Relaxed crystal structures

LiBeF3 (Pnma), relaxed in r2SCAN:
{"group": "Pbnm", "cell": {"a": 4.627, "b": 4.815, "c": 6.786}, "sites": [["Li", "4c", 0.5155, 0.5569, 0.25], ["Be", "4b", 0.5, 0, 0.5], ["F", "4c", 0.1094, 0.4667, 0.25], ["F", "8d", 0.1948, 0.2002, 0.555]]}

LiAlF4 (P2/c), relaxed in r2SCAN:
{"group": "P2/c", "cell": {"a": 4.499, "b": 5.405, "c": 4.781, "beta": 93.5}, "sites": [["Li", "2f", 0.5, 0.6297, 0.25], ["Al", "2e", 0, 0.1544, 0.25], ["F", "4g", 0.2112, 0.8938, 0.4367], ["F", "4g", 0.2526, 0.3643, 0.4038]]}
